Relaxed point defects in SrOF (C2/m)

Each is one defect in a periodic cell, named by the atoms that it adds and removes. Nearby atoms may have rearranged, and its site needn't be the most stable one. Unless it was free, the lattice is the bulk crystal's, which may come from another functional.

One interstitial H atom (F16HO16Sr16, charge +1), relaxed in HSE06:
49
Lattice="2.793 6.6247 6.504 9.5748 2.2082 -0.0111 -5.9846 4.4165 -6.5004" pbc="T T T"
O -2.881 5.146 -6.443
Sr -0.977 4.349 -4.932
Sr 2.009 6.497 -4.83
F 4.495 6.847 -4.281
F 1.375 4.334 -4.004
F -1.569 6.604 -4.026
F 5.306 4.482 -2.488
F -1.003 8.793 -2.454
F -1.025 4.345 -2.373
F 2.154 6.562 -2.395
F 5.431 8.832 -2.399
Sr 7.676 4.384 -1.618
Sr 4.551 6.649 -1.556
Sr 1.366 4.373 -1.517
Sr -1.785 6.599 -1.507
Sr 1.371 8.808 -1.55
Sr 4.54 11.056 -1.544
O -0.021 1.292 0.008
O 6.398 2.905 -0.048
O 3.243 3.696 0.009
O 3.229 5.163 0.01
O 0.026 5.848 0.041
O 6.449 5.875 -0.039
O 0.018 7.32 0.033
O 6.405 7.341 0.02
O 3.207 8.093 0.006
O 3.205 9.563 0.001
O -0.008 10.301 -0.002
O 6.386 10.349 -0.005
O 6.341 11.824 0.04
O 3.118 12.479 -0.004
O 0.113 2.73 0.167
H 0.458 0.869 0.765
Sr 5.108 4.445 1.534
Sr -1.372 8.829 1.548
Sr 1.863 6.632 1.575
Sr 8.235 6.613 1.597
Sr 5.05 8.821 1.56
Sr 2.11 2.36 1.722
F 7.45 4.373 2.438
F 4.28 6.606 2.411
F 7.426 8.829 2.443
F 1.064 4.428 2.466
F 0.989 8.813 2.45
F 1.815 6.641 4.076
F 8.12 6.606 4.063
F 4.925 8.79 4.087
Sr 4.209 6.53 4.852
Sr 7.304 8.81 4.931

One interstitial H atom (F16HO16Sr16, atomic moments summing to 0.8 μB), loosely relaxed in HSE06:
49
Lattice="2.793 6.6247 6.504 9.5748 2.2082 -0.0111 -5.9846 4.4165 -6.5004" pbc="T T T"
O 0.35 5.874 -6.497
H -5.383 4.847 -5.899
Sr -1.028 4.394 -4.938
Sr 2.098 6.554 -4.879
F 1.373 4.377 -4.06
F -1.764 6.631 -4.083
F 4.621 6.631 -4.109
F -1.02 8.792 -2.481
F 5.337 8.841 -2.47
F -1.05 4.414 -2.445
F 5.383 4.42 -2.431
F 2.156 6.632 -2.433
Sr 1.371 4.45 -1.584
Sr -1.843 6.611 -1.564
Sr 4.57 6.625 -1.587
Sr 1.356 8.834 -1.559
Sr 7.834 4.394 -1.493
Sr 4.544 11.041 -1.541
O 3.138 0.73 -0.007
O 6.382 2.928 -0.012
O 0.014 3.255 0.035
O 3.197 3.701 -0.02
O 3.197 5.171 -0.01
O -0.011 5.92 0.016
O 6.393 5.881 -0.01
O -0.001 7.392 -0.009
O 6.38 7.351 -0.009
O 3.192 8.099 -0.024
O 3.169 9.57 0.008
O 6.384 10.231 0.002
O -0.045 10.298 -0.005
O 6.367 11.704 0.013
O 0.054 1.043 0.079
Sr 5.034 4.418 1.529
Sr 5.01 8.824 1.549
Sr 1.824 2.316 1.556
Sr 1.829 6.644 1.553
Sr 8.177 6.668 1.601
Sr -1.358 8.804 1.584
F 7.406 4.411 2.436
F 4.245 6.608 2.388
F 1.026 4.465 2.49
F 1.036 8.819 2.48
F 7.381 8.847 2.468
F 1.793 6.62 4.051
F 8.113 6.627 4.082
F 4.914 8.821 4.06
Sr 4.184 6.549 4.835
Sr 7.322 8.839 4.943

One interstitial H atom (F16HO16Sr16, charge -1), loosely relaxed in HSE06:
49
Lattice="2.793 6.6247 6.504 9.5748 2.2082 -0.0111 -5.9846 4.4165 -6.5004" pbc="T T T"
O 0.391 5.876 -6.496
H -5.593 4.337 -6.125
Sr -1.03 4.422 -4.929
Sr 2.076 6.575 -4.809
F -1.751 6.648 -4.099
F 1.363 4.378 -4.038
F 4.544 6.537 -4.012
F -1.103 4.453 -2.482
F -1.018 8.825 -2.492
F 5.301 8.831 -2.506
F 5.423 4.411 -2.398
F 2.117 6.669 -2.377
Sr -1.84 6.621 -1.595
Sr 4.571 6.612 -1.566
Sr 1.371 8.876 -1.559
Sr 4.567 11.041 -1.563
Sr 1.291 4.453 -1.498
Sr -1.603 2.215 -1.346
O 6.397 2.931 0.03
O -0.015 3.358 0.018
O 3.211 3.706 -0.032
O 3.187 5.176 0.01
O 6.358 5.891 0.019
O -0.022 6.069 0.012
O 6.374 7.361 -0.02
O 0.007 7.541 -0.007
O 3.2 8.128 -0.014
O 3.186 9.6 0.016
O 6.407 10.13 0.017
O -0.053 10.325 0.006
O 6.372 11.595 -0.003
O 0.107 0.817 0.123
Sr 1.632 2.276 1.4
Sr 5.015 4.412 1.53
Sr 8.248 6.674 1.516
Sr 1.82 6.663 1.55
Sr -1.34 8.811 1.623
Sr 5.021 8.833 1.564
F 4.245 6.627 2.368
F 7.403 4.429 2.452
F 1.069 4.497 2.504
F 1.067 8.833 2.499
F 7.393 8.868 2.483
F 1.847 6.625 4.048
F 8.15 6.653 4.076
F 4.948 8.829 4.053
Sr 4.237 6.594 4.805
Sr 7.365 8.869 4.947
O 5.985 7.38 6.457
